Relaxed structures from a DFT study of iPrOH adsorbed on bare Cu(111)

They can include metastable forms and reference structures, such as a clean host or a free molecule. Learned potentials proposed many of the starting structures, and made any amorphous part.

A slab (C3Cu64H8O), relaxed in r2SCAN+rVV10 with the first 32 atoms held:
76
Lattice="10.07 0 0 -5.035 8.7209 0 0 0 27" pbc="T T F"
Cu 0 1.454 5
Cu 2.518 1.454 5
Cu 5.035 1.454 5
Cu 7.553 1.454 5
Cu -1.259 3.634 5
Cu 1.259 3.634 5
Cu 3.776 3.634 5
Cu 6.294 3.634 5
Cu -2.518 5.814 5
Cu 0 5.814 5
Cu 2.518 5.814 5
Cu 5.035 5.814 5
Cu -3.776 7.994 5
Cu -1.259 7.994 5
Cu 1.259 7.994 5
Cu 3.776 7.994 5
Cu 1.259 0.727 7.056
Cu 3.776 0.727 7.056
Cu 6.294 0.727 7.056
Cu 8.811 0.727 7.056
Cu 0 2.907 7.056
Cu 2.518 2.907 7.056
Cu 5.035 2.907 7.056
Cu 7.553 2.907 7.056
Cu -1.259 5.087 7.056
Cu 1.259 5.087 7.056
Cu 3.776 5.087 7.056
Cu 6.294 5.087 7.056
Cu -2.518 7.267 7.056
Cu 0 7.267 7.056
Cu 2.518 7.267 7.056
Cu 5.035 7.267 7.056
Cu 2.494 0.014 9.123
Cu 4.986 0.015 9.119
Cu 7.518 0.024 9.087
Cu 10.032 0.024 9.09
Cu 1.221 2.201 9.093
Cu 3.74 2.202 9.098
Cu 6.259 2.2 9.094
Cu 8.774 2.201 9.094
Cu -0.037 4.378 9.089
Cu 2.48 4.382 9.098
Cu 4.998 4.38 9.099
Cu 7.517 4.377 9.091
Cu -1.296 6.575 9.118
Cu 1.225 6.561 9.086
Cu 3.739 6.562 9.097
Cu 6.256 6.562 9.094
Cu -0.05 1.483 11.124
Cu 2.463 1.499 11.119
Cu 4.997 1.494 11.117
Cu 7.509 1.479 11.127
Cu -1.303 3.659 11.127
Cu 1.211 3.66 11.133
Cu 3.729 3.664 11.132
Cu 6.247 3.658 11.131
Cu -2.576 5.82 11.105
Cu -0.028 5.823 11.102
Cu 2.472 5.84 11.134
Cu 4.982 5.838 11.129
Cu -3.844 8.02 11.11
Cu 1.238 8.017 11.101
Cu 3.729 8.022 11.13
Cu -1.308 8.025 11.232
H -0.228 7.536 13.441
O -1.128 7.89 13.397
H -2.31 6.184 13.461
H -3.68 8.257 13.638
C -2.009 6.999 14.143
C -3.221 7.81 14.527
H -0.391 5.842 14.981
H -3.967 7.17 15.001
H -2.945 8.614 15.212
C -1.259 6.415 15.318
H -1.907 5.736 15.875
H -0.924 7.207 15.992

A slab (C3Cu64H8O), relaxed in r2SCAN+rVV10 with the first 32 atoms held:
76
Lattice="10.07 0 0 -5.035 8.7209 0 0 0 27" pbc="T T F"
Cu 0 1.454 5
Cu 2.518 1.454 5
Cu 5.035 1.454 5
Cu 7.553 1.454 5
Cu -1.259 3.634 5
Cu 1.259 3.634 5
Cu 3.776 3.634 5
Cu 6.294 3.634 5
Cu -2.518 5.814 5
Cu 0 5.814 5
Cu 2.518 5.814 5
Cu 5.035 5.814 5
Cu -3.776 7.994 5
Cu -1.259 7.994 5
Cu 1.259 7.994 5
Cu 3.776 7.994 5
Cu 1.259 0.727 7.056
Cu 3.776 0.727 7.056
Cu 6.294 0.727 7.056
Cu 8.811 0.727 7.056
Cu 0 2.907 7.056
Cu 2.518 2.907 7.056
Cu 5.035 2.907 7.056
Cu 7.553 2.907 7.056
Cu -1.259 5.087 7.056
Cu 1.259 5.087 7.056
Cu 3.776 5.087 7.056
Cu 6.294 5.087 7.056
Cu -2.518 7.267 7.056
Cu 0 7.267 7.056
Cu 2.518 7.267 7.056
Cu 5.035 7.267 7.056
Cu 2.494 0.015 9.123
Cu 4.986 0.016 9.12
Cu 7.518 0.024 9.087
Cu 10.031 0.024 9.09
Cu 1.221 2.202 9.093
Cu 3.74 2.202 9.098
Cu 6.259 2.201 9.094
Cu 8.774 2.202 9.094
Cu -0.037 4.379 9.089
Cu 2.48 4.382 9.098
Cu 4.998 4.381 9.099
Cu 7.517 4.378 9.091
Cu -1.297 6.576 9.119
Cu 1.224 6.561 9.087
Cu 3.738 6.563 9.097
Cu 6.256 6.562 9.094
Cu -0.05 1.484 11.123
Cu 2.464 1.5 11.117
Cu 4.997 1.495 11.118
Cu 7.509 1.48 11.127
Cu -1.304 3.66 11.128
Cu 1.211 3.662 11.133
Cu 3.729 3.665 11.132
Cu 6.248 3.659 11.132
Cu -2.577 5.822 11.107
Cu -0.029 5.824 11.104
Cu 2.472 5.841 11.135
Cu 4.982 5.84 11.13
Cu -3.845 8.021 11.108
Cu 1.238 8.017 11.102
Cu 3.728 8.023 11.13
Cu -1.308 8.025 11.234
H -0.269 7.463 13.448
O -1.129 7.905 13.398
H -2.442 6.303 13.54
H -3.655 8.478 13.559
C -2.09 7.133 14.177
C -3.239 8.059 14.483
H -4.037 7.516 14.991
H 2.127 0.167 15.113
H -0.583 5.915 15.129
C -1.41 6.575 15.406
H -2.119 5.989 15.992
H -1.025 7.383 16.031

A slab (C3Cu64H8O), relaxed in r2SCAN+rVV10 with the first 32 atoms held:
76
Lattice="10.07 0 0 -5.035 8.7209 0 0 0 27" pbc="T T F"
Cu 0 1.454 5
Cu 2.518 1.454 5
Cu 5.035 1.454 5
Cu 7.553 1.454 5
Cu -1.259 3.634 5
Cu 1.259 3.634 5
Cu 3.776 3.634 5
Cu 6.294 3.634 5
Cu -2.518 5.814 5
Cu 0 5.814 5
Cu 2.518 5.814 5
Cu 5.035 5.814 5
Cu -3.776 7.994 5
Cu -1.259 7.994 5
Cu 1.259 7.994 5
Cu 3.776 7.994 5
Cu 1.259 0.727 7.056
Cu 3.776 0.727 7.056
Cu 6.294 0.727 7.056
Cu 8.811 0.727 7.056
Cu 0 2.907 7.056
Cu 2.518 2.907 7.056
Cu 5.035 2.907 7.056
Cu 7.553 2.907 7.056
Cu -1.259 5.087 7.056
Cu 1.259 5.087 7.056
Cu 3.776 5.087 7.056
Cu 6.294 5.087 7.056
Cu -2.518 7.267 7.056
Cu 0 7.267 7.056
Cu 2.518 7.267 7.056
Cu 5.035 7.267 7.056
Cu 2.479 0.021 9.092
Cu 4.998 0.022 9.094
Cu 7.518 0.021 9.093
Cu 10.034 0.022 9.093
Cu 1.221 2.202 9.093
Cu 3.739 2.201 9.096
Cu 6.257 2.202 9.099
Cu 8.776 2.196 9.087
Cu -0.037 4.396 9.12
Cu 2.481 4.38 9.095
Cu 4.999 4.382 9.098
Cu 7.513 4.381 9.088
Cu -1.284 6.555 9.12
Cu 1.208 6.554 9.123
Cu 3.74 6.563 9.092
Cu 6.256 6.564 9.089
Cu -0.046 1.478 11.126
Cu 2.47 1.481 11.129
Cu 4.988 1.486 11.129
Cu 7.507 1.479 11.132
Cu -1.323 3.64 11.095
Cu 1.222 3.646 11.118
Cu 3.734 3.658 11.13
Cu 6.245 3.66 11.138
Cu -2.586 5.833 11.105
Cu 2.493 5.837 11.112
Cu 4.99 5.841 11.133
Cu -3.824 8.02 11.123
Cu -1.312 8.039 11.114
Cu 1.22 8.038 11.111
Cu 3.736 8.022 11.123
Cu -0.042 5.849 11.24
O -0.204 5.555 13.4
H -1.067 5.12 13.459
H 1.399 7.708 13.544
H -1.087 8.133 13.621
H 2.082 6.285 14.353
C 1.322 7.064 14.429
C -0.06 6.468 14.525
H -2.151 7.046 14.531
C -1.16 7.508 14.519
H 1.53 7.679 15.307
H -0.132 5.851 15.429
H -1.073 8.158 15.392

A slab (C3Cu64H8O), relaxed in r2SCAN+rVV10 with the first 32 atoms held:
76
Lattice="10.07 0 0 -5.035 8.7209 0 0 0 27" pbc="T T F"
Cu 0 1.454 5
Cu 2.518 1.454 5
Cu 5.035 1.454 5
Cu 7.553 1.454 5
Cu -1.259 3.634 5
Cu 1.259 3.634 5
Cu 3.776 3.634 5
Cu 6.294 3.634 5
Cu -2.518 5.814 5
Cu 0 5.814 5
Cu 2.518 5.814 5
Cu 5.035 5.814 5
Cu -3.776 7.994 5
Cu -1.259 7.994 5
Cu 1.259 7.994 5
Cu 3.776 7.994 5
Cu 1.259 0.727 7.056
Cu 3.776 0.727 7.056
Cu 6.294 0.727 7.056
Cu 8.811 0.727 7.056
Cu 0 2.907 7.056
Cu 2.518 2.907 7.056
Cu 5.035 2.907 7.056
Cu 7.553 2.907 7.056
Cu -1.259 5.087 7.056
Cu 1.259 5.087 7.056
Cu 3.776 5.087 7.056
Cu 6.294 5.087 7.056
Cu -2.518 7.267 7.056
Cu 0 7.267 7.056
Cu 2.518 7.267 7.056
Cu 5.035 7.267 7.056
Cu 2.478 0.021 9.089
Cu 4.999 0.023 9.092
Cu 7.519 0.021 9.093
Cu 10.033 0.022 9.095
Cu 1.222 2.197 9.089
Cu 3.739 2.201 9.098
Cu 6.258 2.2 9.099
Cu 8.777 2.198 9.093
Cu -0.037 4.395 9.118
Cu 2.483 4.381 9.093
Cu 4.999 4.382 9.097
Cu 7.516 4.38 9.094
Cu -1.282 6.555 9.12
Cu 1.211 6.555 9.121
Cu 3.74 6.563 9.093
Cu 6.256 6.564 9.09
Cu -0.044 1.478 11.132
Cu 2.47 1.479 11.133
Cu 4.989 1.485 11.134
Cu 7.509 1.48 11.135
Cu -1.313 3.643 11.111
Cu 1.227 3.638 11.105
Cu 3.734 3.657 11.131
Cu 6.245 3.658 11.13
Cu -2.585 5.837 11.108
Cu 2.494 5.836 11.115
Cu 4.989 5.841 11.131
Cu -3.824 8.022 11.125
Cu -1.313 8.044 11.106
Cu 1.221 8.042 11.109
Cu 3.733 8.021 11.127
Cu -0.047 5.838 11.223
O 0.085 5.839 13.344
H -0.935 7.553 13.61
H 0.133 4.941 13.697
H -2.568 5.69 13.655
C -0.727 6.667 14.224
C -2.02 5.962 14.564
H -1.826 5.048 15.135
H 1.024 7.537 15.12
H -2.662 6.608 15.164
C 0.095 7.058 15.432
H 0.339 6.179 16.034
H -0.464 7.755 16.059

A slab (C3Cu64H8O), relaxed in rev-vdW-DF2 with the first 32 atoms held:
76
Lattice="10.204 0 0 -5.102 8.8369 0 0 0 27.3591" pbc="T T F"
Cu 0 1.473 5.066
Cu 2.551 1.473 5.066
Cu 5.102 1.473 5.066
Cu 7.653 1.473 5.066
Cu -1.276 3.682 5.066
Cu 1.276 3.682 5.066
Cu 3.826 3.682 5.066
Cu 6.378 3.682 5.066
Cu -2.551 5.891 5.066
Cu 0 5.891 5.066
Cu 2.551 5.891 5.066
Cu 5.102 5.891 5.066
Cu -3.826 8.1 5.066
Cu -1.276 8.1 5.066
Cu 1.276 8.1 5.066
Cu 3.826 8.1 5.066
Cu 1.276 0.737 7.15
Cu 3.826 0.737 7.15
Cu 6.378 0.737 7.15
Cu 8.928 0.737 7.15
Cu 0 2.946 7.15
Cu 2.551 2.946 7.15
Cu 5.102 2.946 7.15
Cu 7.653 2.946 7.15
Cu -1.276 5.155 7.15
Cu 1.276 5.155 7.15
Cu 3.826 5.155 7.15
Cu 6.378 5.155 7.15
Cu -2.551 7.364 7.15
Cu 0 7.364 7.15
Cu 2.552 7.364 7.15
Cu 5.102 7.364 7.15
Cu 2.531 0.013 9.241
Cu 5.056 0.013 9.238
Cu 7.622 0.021 9.206
Cu 10.169 0.021 9.209
Cu 1.242 2.228 9.212
Cu 3.793 2.228 9.216
Cu 6.346 2.227 9.213
Cu 8.895 2.228 9.214
Cu -0.034 4.434 9.207
Cu 2.517 4.437 9.217
Cu 5.069 4.436 9.217
Cu 7.621 4.432 9.209
Cu 1.245 6.645 9.205
Cu 3.792 6.647 9.216
Cu 6.343 6.646 9.211
Cu -1.309 6.66 9.236
Cu -0.023 5.898 11.25
Cu 1.26 8.119 11.249
Cu -0.043 1.497 11.274
Cu 2.503 1.512 11.267
Cu 5.07 1.508 11.266
Cu 7.616 1.495 11.277
Cu -1.314 3.703 11.276
Cu 1.234 3.705 11.281
Cu 3.785 3.708 11.281
Cu 6.337 3.702 11.28
Cu -2.603 5.893 11.25
Cu 2.512 5.913 11.283
Cu 5.057 5.912 11.278
Cu -3.887 8.121 11.256
Cu 3.786 8.124 11.279
Cu -1.321 8.126 11.377
H -0.195 7.648 13.611
O -1.109 7.997 13.604
H -2.256 6.254 13.676
H -3.684 8.293 13.878
C -1.961 7.079 14.361
C -3.191 7.862 14.766
H -0.298 5.948 15.178
H -3.914 7.201 15.265
H -2.922 8.684 15.446
C -1.182 6.504 15.529
H -1.812 5.801 16.094
H -0.853 7.304 16.21

A slab (C3Cu64H8O), relaxed in vdW-DF2 with the first 32 atoms held:
76
Lattice="10.6168 0 0 -5.3084 9.1944 0 0 0 28.4661" pbc="T T F"
Cu 0 1.533 5.271
Cu 2.655 1.533 5.271
Cu 5.308 1.533 5.271
Cu 7.963 1.533 5.271
Cu -1.327 3.831 5.271
Cu 1.327 3.831 5.271
Cu 3.981 3.831 5.271
Cu 6.636 3.831 5.271
Cu -2.655 6.13 5.271
Cu 0 6.13 5.271
Cu 2.655 6.13 5.271
Cu 5.308 6.13 5.271
Cu -3.981 8.428 5.271
Cu -1.327 8.428 5.271
Cu 1.327 8.428 5.271
Cu 3.981 8.428 5.271
Cu 1.327 0.766 7.439
Cu 3.981 0.766 7.439
Cu 6.636 0.766 7.439
Cu 9.289 0.766 7.439
Cu 0 3.065 7.439
Cu 2.655 3.065 7.439
Cu 5.308 3.065 7.439
Cu 7.963 3.065 7.439
Cu -1.327 5.363 7.439
Cu 1.327 5.363 7.439
Cu 3.981 5.363 7.439
Cu 6.636 5.363 7.439
Cu -2.655 7.662 7.439
Cu 0 7.662 7.439
Cu 2.655 7.662 7.439
Cu 5.308 7.662 7.439
Cu 2.644 0.008 9.612
Cu 5.273 0.007 9.612
Cu 7.942 0.016 9.577
Cu 10.592 0.017 9.579
Cu 1.302 2.312 9.582
Cu 3.959 2.313 9.586
Cu 6.615 2.311 9.583
Cu 9.267 2.312 9.587
Cu -0.024 4.608 9.579
Cu 2.63 4.611 9.588
Cu 5.285 4.61 9.588
Cu 7.942 4.606 9.579
Cu -1.35 6.924 9.61
Cu 1.307 6.908 9.577
Cu 3.957 6.91 9.588
Cu 6.611 6.908 9.581
Cu -0.026 1.548 11.74
Cu 7.943 1.546 11.743
Cu 2.622 1.566 11.727
Cu 5.295 1.562 11.727
Cu -1.348 3.844 11.742
Cu 1.303 3.845 11.747
Cu 3.958 3.849 11.745
Cu 6.613 3.843 11.743
Cu -2.689 6.123 11.715
Cu -0.006 6.127 11.716
Cu 2.633 6.143 11.748
Cu 5.281 6.142 11.743
Cu -4.026 8.44 11.717
Cu 1.331 8.437 11.714
Cu 3.959 8.443 11.745
Cu -1.358 8.447 11.836
O -1.122 8.406 14.247
H -0.21 8.065 14.257
H -2.228 6.643 14.489
H -3.727 8.64 14.525
C -1.961 7.518 15.096
C -3.219 8.313 15.435
H 2.342 0.001 16.027
H -0.269 6.518 16.028
H -3.912 7.689 16.005
C -1.166 7.069 16.323
H -1.775 6.405 16.941
H -0.868 7.93 16.927
